Relaxed structures from a DFT study of Al on Au's site paired with one Au vacancy in AuAl (P21/m)

They can include metastable forms and reference structures, such as a clean host or a free molecule. Learned potentials proposed many of the starting structures, and made any amorphous part.

A periodic cell (Al49Au46), relaxed in r2SCAN:
95
Lattice="12.6613 0 0.0009 0.4934 0 -12.6877 6.084 10.2602 6.3443" pbc="T T T"
Al 7.264 0.871 -11.551
Al 13.611 0.862 -11.531
Al 3.856 2.549 -10.691
Al 10.241 2.561 -10.644
Au 5.491 0.871 -9.548
Au 11.835 0.856 -9.531
Au 7.876 2.568 -9.49
Au 14.201 2.571 -9.484
Au 5.515 4.27 -9.541
Au 11.818 4.295 -9.541
Al 3.131 0.861 -8.365
Al 9.472 0.853 -8.39
Al 3.157 4.26 -8.38
Al 9.435 4.325 -8.408
Al 6.109 2.57 -7.49
Al 12.454 2.562 -7.478
Al 6.103 6.002 -7.47
Al 12.439 6.007 -7.51
Au 8.537 2.568 -6.504
Au 14.878 6.045 -6.497
Au 8.517 9.41 -6.475
Au 14.847 9.404 -6.463
Au 2.187 2.578 -6.411
Au 8.533 5.999 -6.443
Au 10.929 4.286 -6.254
Au 10.919 7.709 -6.268
Au 10.942 0.842 -6.231
Au 4.59 0.881 -6.213
Au 4.593 4.256 -6.208
Au 17.293 7.771 -6.247
Al 13.352 4.349 -5.283
Al 0.714 0.797 -5.232
Al 7.022 0.882 -5.222
Al 7.032 4.268 -5.224
Al 7.018 7.71 -5.196
Al 13.329 7.704 -5.208
Al 9.986 2.549 -4.341
Al 10.055 5.961 -4.299
Al 16.337 5.989 -4.334
Al 10 9.411 -4.298
Al 16.312 9.384 -4.258
Al 3.623 2.522 -4.233
Au 5.33 0.869 -3.191
Au 11.717 0.893 -3.222
Au 11.677 4.152 -3.226
Au 5.288 4.266 -3.222
Au 13.969 5.934 -3.158
Au 7.664 5.972 -3.158
Au 5.256 7.675 -3.183
Au 11.605 7.7 -3.192
Au 7.675 2.579 -3.143
Au 7.635 9.398 -3.115
Au 13.953 9.407 -3.136
Al 13.831 2.493 -3.037
Al 2.89 0.575 -2.112
Al 9.303 4.267 -2.058
Al 9.288 0.864 -2.046
Al 2.978 4.303 -2.043
Al 9.238 7.69 -2.044
Al 15.532 7.675 -2.037
Al 12.224 5.962 -1.154
Al 5.893 2.579 -1.142
Al 5.872 5.95 -1.139
Al 5.879 9.382 -1.133
Al 12.191 9.42 -1.12
Al 12.046 2.535 -1.014
Au 1.906 2.512 -0.331
Au 8.314 2.557 -0.134
Au 8.285 5.942 -0.149
Au 14.627 5.977 -0.103
Au 14.616 9.407 -0.096
Au 8.275 9.349 -0.021
Au 4.349 0.878 0.09
Au 10.702 7.664 0.115
Au 17.024 7.684 0.119
Au 10.685 0.731 0.161
Au 4.352 4.236 0.151
Au 10.684 4.345 0.173
Al 13.136 4.225 1.131
Al 13.112 7.69 1.138
Al 6.794 4.263 1.16
Al 6.782 7.636 1.157
Al 9.764 9.419 2.044
Al 9.706 6.039 2.08
Al 16.099 5.978 2.05
Al 16.141 9.438 2.054
Au 11.377 7.702 3.147
Au 13.734 5.968 3.185
Au 7.384 6.131 3.24
Au 5.044 7.738 3.15
Au 13.756 9.429 3.182
Al 8.882 7.936 4.237
Al 15.326 7.709 4.272
Al 5.729 9.435 5.072
Al 11.97 9.42 5.2

A periodic cell (Al49Au46), relaxed in r2SCAN:
95
Lattice="12.6613 0 0.0009 0.4934 0 -12.6877 6.084 10.2602 6.3443" pbc="T T T"
Al 13.613 0.872 -11.555
Al 7.279 0.875 -11.495
Al 3.841 2.564 -10.659
Al 10.229 2.57 -10.635
Au 5.461 0.864 -9.451
Au 11.823 0.855 -9.54
Au 14.191 2.528 -9.482
Au 7.86 2.574 -9.459
Au 5.489 4.262 -9.519
Au 11.834 4.275 -9.545
Al 9.466 0.842 -8.397
Al 3.111 4.232 -8.379
Al 9.475 4.301 -8.401
Al 3.169 0.88 -8.27
Al 12.441 2.568 -7.473
Al 6.098 5.949 -7.462
Al 12.456 6.013 -7.516
Al 6.075 2.38 -7.421
Au 8.568 2.585 -6.522
Au 14.897 6.027 -6.506
Au 8.541 9.41 -6.46
Au 2.203 2.505 -6.401
Au 8.521 5.975 -6.44
Au 14.854 9.406 -6.439
Au 4.598 4.132 -6.261
Au 10.933 0.836 -6.237
Au 10.947 4.313 -6.235
Au 10.932 7.697 -6.242
Au 17.281 7.709 -6.231
Al 0.689 0.756 -5.302
Al 13.366 4.345 -5.297
Al 7.01 0.873 -5.239
Al 7.007 4.231 -5.234
Al 7.024 7.701 -5.2
Al 13.345 7.688 -5.195
Al 3.74 2.522 -4.335
Al 9.936 2.565 -4.343
Al 16.331 5.943 -4.345
Al 10.048 5.955 -4.283
Al 10 9.408 -4.289
Al 16.311 9.376 -4.26
Au 5.304 0.827 -3.298
Au 11.643 0.983 -3.223
Au 11.651 4.14 -3.225
Au 5.307 4.295 -3.203
Au 7.665 5.973 -3.155
Au 5.247 7.654 -3.199
Au 11.613 7.686 -3.185
Au 7.634 9.429 -3.159
Al 13.841 2.538 -3.1
Au 7.642 2.57 -3.128
Au 13.969 5.873 -3.146
Au 13.942 9.391 -3.117
Al 9.236 7.702 -2.074
Al 3.049 0.83 -2.031
Al 9.258 0.862 -2.035
Al 3.01 4.282 -2.048
Al 9.267 4.272 -2.04
Al 15.523 7.648 -2.047
Al 5.858 9.367 -1.173
Al 5.892 2.55 -1.129
Al 5.892 5.961 -1.122
Al 12.206 5.997 -1.144
Al 12.186 9.587 -1.071
Al 12.072 2.573 -1.013
Au 1.91 2.566 -0.302
Au 8.33 9.405 -0.188
Au 8.312 2.569 -0.116
Au 8.297 5.999 -0.112
Au 14.617 5.982 -0.102
Au 14.654 9.381 -0.1
Au 17.032 7.665 0.118
Au 10.72 7.808 0.072
Au 10.675 0.787 0.164
Au 4.366 0.888 0.193
Au 4.363 4.242 0.157
Au 10.676 4.363 0.16
Al 6.79 7.715 1.144
Al 13.094 7.707 1.139
Al 6.786 4.262 1.161
Al 13.124 4.255 1.151
Al 9.774 9.476 1.942
Al 9.752 6.037 2.066
Al 16.094 5.975 2.061
Al 16.122 9.441 2.065
Au 5.042 7.712 3.145
Au 7.372 5.994 3.206
Au 13.72 6.002 3.189
Au 11.329 7.748 3.162
Au 13.743 9.41 3.202
Au 7.406 9.532 3.195
Al 8.943 7.74 4.279
Al 15.337 7.715 4.28
Al 5.636 9.422 5.186
Al 11.959 9.445 5.229

A periodic cell (Al49Au46), relaxed in r2SCAN:
95
Lattice="12.6613 0 0.0009 0.4934 0 -12.6877 6.084 10.2602 6.3443" pbc="T T T"
Al 7.236 0.867 -11.576
Al 13.606 0.865 -11.523
Al 3.948 2.55 -10.66
Al 10.241 2.59 -10.63
Au 11.844 4.293 -9.55
Au 5.521 0.846 -9.548
Au 11.839 0.872 -9.536
Au 7.876 2.577 -9.503
Au 14.224 2.571 -9.464
Au 5.504 4.314 -9.542
Al 3.19 0.875 -8.37
Al 9.468 0.856 -8.392
Al 3.138 4.28 -8.387
Al 9.477 4.321 -8.424
Al 6.098 2.566 -7.502
Al 12.437 2.562 -7.471
Al 6.114 5.987 -7.474
Al 12.455 5.993 -7.507
Au 8.543 2.64 -6.527
Au 14.877 6.013 -6.502
Au 8.552 9.467 -6.496
Au 2.158 2.546 -6.385
Au 8.516 5.969 -6.437
Au 14.88 9.409 -6.44
Au 10.913 0.851 -6.223
Au 4.59 4.264 -6.226
Au 10.946 4.295 -6.232
Au 10.914 7.634 -6.197
Au 17.273 7.713 -6.249
Au 4.641 0.875 -6.088
Al 7.125 0.869 -5.324
Al 13.343 0.819 -5.199
Al 7.004 4.253 -5.194
Al 13.362 4.292 -5.193
Al 7.03 7.742 -5.237
Al 13.378 7.65 -5.163
Al 10.024 9.445 -4.356
Al 3.555 2.573 -4.277
Al 9.93 2.566 -4.322
Al 10.02 5.943 -4.267
Al 16.305 5.93 -4.304
Al 16.338 9.403 -4.283
Al 5.38 0.796 -3.171
Au 11.606 0.973 -3.217
Au 11.605 4.149 -3.199
Au 5.274 4.23 -3.205
Au 7.632 6.005 -3.167
Au 5.246 7.659 -3.219
Au 11.61 7.69 -3.203
Au 7.649 9.407 -3.167
Au 13.964 9.404 -3.153
Au 7.554 2.433 -3.131
Au 13.964 5.811 -3.128
Al 2.696 1.135 -2.167
Al 2.819 4.055 -2.071
Al 9.178 4.237 -2.069
Al 15.524 7.636 -2.09
Al 9.253 7.695 -2.076
Al 9.287 0.871 -2.002
Al 12.287 2.552 -1.207
Al 5.875 5.994 -1.151
Al 12.188 5.961 -1.168
Al 5.857 9.418 -1.174
Al 5.894 2.695 -1.071
Al 12.19 9.418 -1.132
Au 14.631 9.345 -0.152
Au 8.291 9.412 -0.211
Au 4.382 0.869 -0.098
Au 1.956 2.552 -0.123
Au 8.289 2.59 -0.109
Au 8.288 5.99 -0.117
Au 14.599 6.008 -0.12
Au 4.325 4.328 0.118
Au 10.699 4.253 0.084
Au 10.684 7.694 0.106
Au 17.025 7.704 0.093
Au 10.701 0.903 0.165
Al 13.1 4.274 1.127
Al 6.776 7.738 1.123
Al 6.77 4.316 1.163
Al 13.087 7.714 1.152
Al 9.789 6.036 2.048
Al 16.065 6.018 2.047
Al 16.073 9.442 2.046
Al 9.587 9.455 2.012
Au 5.007 7.726 3.144
Au 11.304 7.872 3.136
Au 7.395 6.048 3.194
Au 13.693 6.011 3.181
Au 7.325 9.533 3.228
Au 13.674 9.538 3.214
Al 8.947 7.771 4.319
Al 15.285 7.752 4.269
Al 18.263 9.474 5.209
Al 11.986 9.281 5.316

A periodic cell (Al49Au46), relaxed in r2SCAN:
95
Lattice="12.6613 0 0.0009 0.4934 0 -12.6877 6.084 10.2602 6.3443" pbc="T T T"
Al 7.281 0.862 -11.558
Al 0.962 0.819 -11.516
Al 3.952 2.615 -10.667
Al 10.265 2.545 -10.625
Au 5.525 0.861 -9.552
Au 11.879 0.837 -9.534
Au 7.884 2.549 -9.481
Au 14.194 2.612 -9.516
Au 5.521 4.302 -9.523
Au 11.825 4.272 -9.504
Al 9.488 0.828 -8.389
Al 3.184 1.01 -8.449
Al 3.139 4.274 -8.379
Al 9.443 4.287 -8.391
Al 6.051 2.526 -7.467
Al 6.158 6.014 -7.456
Al 12.45 6.006 -7.502
Al 12.515 2.424 -7.404
Au 8.479 2.565 -6.5
Au 14.909 6.039 -6.522
Au 8.56 9.435 -6.47
Au 14.885 9.407 -6.457
Au 8.551 5.979 -6.402
Au 2.18 2.517 -6.333
Au 10.957 4.226 -6.284
Au 4.497 0.736 -6.221
Au 10.867 0.853 -6.218
Au 4.599 4.31 -6.23
Au 10.941 7.705 -6.231
Au 17.306 7.707 -6.201
Al 13.377 4.395 -5.297
Al 6.99 0.841 -5.219
Al 6.989 4.256 -5.214
Al 7.068 7.75 -5.158
Al 13.379 7.68 -5.22
Al 3.796 2.542 -4.298
Al 9.945 2.513 -4.345
Al 10.137 5.859 -4.318
Al 16.3 5.964 -4.283
Al 10.001 9.411 -4.291
Al 16.359 9.398 -4.29
Al 13.755 1.892 -4.044
Au 11.743 4.002 -3.284
Au 5.319 0.828 -3.157
Au 11.573 0.896 -3.182
Au 7.688 5.905 -3.182
Au 5.285 7.676 -3.167
Au 11.654 7.662 -3.249
Au 13.976 9.398 -3.164
Au 7.639 2.582 -3.139
Au 5.267 4.305 -3.145
Au 13.965 5.856 -3.119
Au 7.717 9.376 -2.944
Al 2.887 1.05 -2.065
Al 2.781 4.039 -2.115
Al 9.329 4.235 -2.06
Al 9.346 7.531 -2.143
Al 15.53 7.657 -2.054
Al 9.193 0.837 -2.043
Al 12.161 5.968 -1.166
Al 12.197 9.376 -1.169
Al 5.908 2.564 -1.118
Al 12.256 2.571 -1.132
Al 5.914 6.025 -1.132
Al 18.484 9.428 -1.058
Al 8.428 9.373 -0.26
Au 1.942 2.575 -0.121
Au 8.312 2.579 -0.108
Au 8.283 6.048 -0.096
Au 14.602 5.969 -0.136
Au 14.577 9.376 -0.113
Au 4.372 0.866 0.116
Au 10.716 0.861 0.096
Au 4.368 4.297 0.052
Au 10.684 4.272 0.14
Au 16.986 7.669 0.125
Au 10.623 7.757 0.121
Al 6.781 4.295 1.138
Al 13.083 4.303 1.141
Al 13.064 7.662 1.118
Al 6.761 7.825 1.154
Al 16.096 5.979 2.029
Al 16.098 9.422 2.036
Al 9.741 5.985 2.067
Al 9.74 9.434 2.141
Au 5.048 7.721 3.147
Au 7.38 5.992 3.198
Au 13.727 6.003 3.183
Au 11.324 7.694 3.157
Au 13.721 9.369 3.176
Au 7.403 9.551 3.18
Al 8.926 7.723 4.317
Al 15.359 7.717 4.28
Al 5.66 9.417 5.199
Al 11.976 9.401 5.225

A periodic cell (Al49Au46), relaxed in r2SCAN:
95
Lattice="12.6613 0 0.0009 0.4934 0 -12.6877 6.084 10.2602 6.3443" pbc="T T T"
Al 7.277 0.858 -11.536
Al 13.609 0.858 -11.518
Al 3.884 2.557 -10.616
Al 10.247 2.561 -10.63
Au 5.474 0.858 -9.491
Au 11.848 0.858 -9.534
Au 7.867 2.551 -9.479
Au 5.513 4.278 -9.528
Au 11.821 4.288 -9.52
Au 14.194 2.6 -9.438
Al 9.478 0.858 -8.388
Al 9.428 4.316 -8.415
Al 3.066 0.858 -8.319
Al 3.143 4.272 -8.34
Al 6.083 2.599 -7.462
Al 6.132 6.037 -7.504
Al 12.441 6.043 -7.51
Al 12.472 2.474 -7.388
Au 8.495 2.612 -6.489
Au 8.544 6.018 -6.457
Au 14.898 6.098 -6.527
Au 14.885 9.389 -6.465
Au 8.533 9.451 -6.517
Au 2.128 2.494 -6.268
Au 10.927 4.294 -6.284
Au 4.582 0.859 -6.226
Au 10.851 0.857 -6.23
Au 4.6 4.333 -6.208
Au 10.926 7.743 -6.231
Au 17.305 7.725 -6.218
Al 13.351 4.43 -5.359
Al 7.032 0.858 -5.227
Al 7.023 4.314 -5.205
Al 7.044 7.729 -5.19
Al 13.344 7.715 -5.178
Al 9.99 2.525 -4.351
Al 3.786 2.542 -4.289
Al 10.066 5.961 -4.308
Al 16.297 5.98 -4.298
Al 9.968 9.42 -4.272
Al 16.33 9.415 -4.285
Al 13.797 2.276 -3.695
Au 11.711 4.115 -3.283
Au 5.347 0.858 -3.152
Au 11.658 0.855 -3.229
Au 5.28 4.298 -3.185
Au 7.679 5.976 -3.154
Au 5.243 7.688 -3.176
Au 11.597 7.698 -3.183
Au 7.664 2.576 -3.15
Au 13.961 5.892 -3.145
Au 7.617 9.377 -3.096
Au 13.951 9.425 -3.135
Al 2.914 0.858 -2.088
Al 2.843 4.113 -2.079
Al 9.33 4.24 -2.102
Al 15.511 7.659 -2.072
Al 9.238 0.857 -2.046
Al 9.227 7.704 -1.996
Al 5.864 5.933 -1.167
Al 12.215 5.939 -1.159
Al 12.244 2.55 -1.146
Al 5.907 2.561 -1.118
Al 12.167 9.378 -1.118
Al 18.556 9.502 -1.045
Au 1.956 2.524 -0.174
Au 8.321 5.878 -0.184
Au 8.308 2.586 -0.121
Au 14.628 5.958 -0.113
Au 14.578 9.364 -0.146
Au 4.374 0.858 0.139
Au 10.709 0.859 0.103
Au 4.348 4.233 0.111
Au 10.728 4.249 0.125
Au 10.683 7.643 0.136
Au 17.011 7.682 0.06
Au 8.212 9.48 0.076
Al 6.773 7.546 0.984
Al 13.106 7.661 1.139
Al 13.129 4.247 1.153
Al 6.767 4.261 1.165
Al 9.721 5.995 2.045
Al 16.149 6.015 2.035
Al 16.073 9.449 1.992
Al 9.871 9.435 2.054
Al 7.222 9.695 2.653
Au 5.134 7.861 3.061
Au 13.763 5.999 3.19
Au 7.384 6.082 3.198
Au 11.363 7.678 3.159
Au 13.747 9.399 3.195
Al 15.414 7.735 4.242
Al 8.927 7.862 4.266
Al 5.665 9.425 5.2
Al 11.99 9.415 5.226

A periodic cell (Al49Au46), relaxed in r2SCAN:
95
Lattice="12.6613 0 0.0009 0.4934 0 -12.6877 6.084 10.2602 6.3443" pbc="T T T"
Al 13.738 1.087 -11.695
Al 7.282 0.872 -11.501
Al 3.89 2.571 -10.724
Al 10.206 2.718 -10.569
Au 11.803 0.857 -9.79
Au 14.233 2.554 -9.583
Au 5.524 0.903 -9.509
Au 7.891 2.606 -9.453
Au 5.523 4.265 -9.545
Au 11.888 4.335 -9.531
Al 3.162 0.877 -8.378
Al 9.52 0.87 -8.416
Al 3.149 4.285 -8.414
Al 9.481 4.346 -8.367
Al 12.457 2.55 -7.556
Al 6.135 2.586 -7.457
Al 6.117 6.047 -7.48
Al 12.499 6.041 -7.482
Au 2.219 2.602 -6.485
Au 8.558 2.58 -6.479
Au 14.912 6.021 -6.464
Au 8.541 6.071 -6.46
Au 8.594 9.535 -6.461
Au 14.948 9.53 -6.473
Au 10.965 4.318 -6.26
Au 4.619 0.883 -6.207
Au 10.953 0.869 -6.248
Au 4.625 4.306 -6.24
Au 10.965 7.75 -6.239
Au 17.319 7.857 -6.24
Al 13.362 0.886 -5.253
Al 7.053 0.875 -5.204
Al 7.044 4.313 -5.234
Al 13.367 4.289 -5.238
Al 7.049 7.789 -5.198
Al 13.396 7.778 -5.229
Al 3.687 2.585 -4.299
Al 10.034 2.607 -4.339
Al 10.027 6.006 -4.312
Al 16.356 5.999 -4.303
Al 10.026 9.467 -4.298
Al 16.257 9.253 -4.183
Au 5.298 0.875 -3.202
Au 11.614 0.88 -3.214
Au 7.661 2.62 -3.169
Au 5.272 4.293 -3.192
Au 11.629 4.298 -3.216
Au 7.666 5.97 -3.151
Au 13.983 5.98 -3.19
Au 5.299 7.661 -3.154
Au 11.601 7.714 -3.211
Au 7.63 9.459 -3.185
Au 14.008 2.565 -3.113
Au 13.952 9.398 -3.088
Al 9.248 0.872 -2.163
Al 9.275 4.28 -2.054
Al 9.223 7.733 -2.08
Al 2.926 0.916 -2.004
Al 2.891 4.235 -2.001
Al 15.53 7.631 -1.99
Al 12.304 2.52 -1.158
Al 5.879 9.455 -1.189
Al 5.932 2.554 -1.143
Al 5.893 5.947 -1.112
Al 12.237 5.958 -1.149
Al 12.208 9.427 -1.112
Au 8.412 2.443 -0.137
Au 14.624 5.819 -0.083
Au 8.314 6.015 -0.131
Au 8.306 9.406 -0.133
Au 14.641 9.422 -0.119
Au 4.366 0.95 0.147
Au 4.369 4.181 0.127
Au 10.698 4.238 0.096
Au 10.72 7.683 0.09
Au 17.031 7.693 0.103
Al 10.567 0.787 0.279
Al 13.13 4.097 1.088
Al 6.845 4.224 1.111
Al 6.78 7.708 1.113
Al 13.144 7.669 1.098
Al 9.777 6.008 2.03
Al 16.124 5.965 2.027
Al 9.79 9.431 2.035
Al 16.12 9.403 2.022
Au 5.046 7.696 3.131
Au 11.367 7.716 3.137
Au 7.424 9.448 3.132
Au 7.407 6.013 3.181
Au 13.757 6.035 3.176
Au 13.74 9.393 3.175
Al 8.995 7.748 4.282
Al 15.355 7.721 4.293
Al 5.729 9.509 5.156
Al 11.994 9.473 5.209
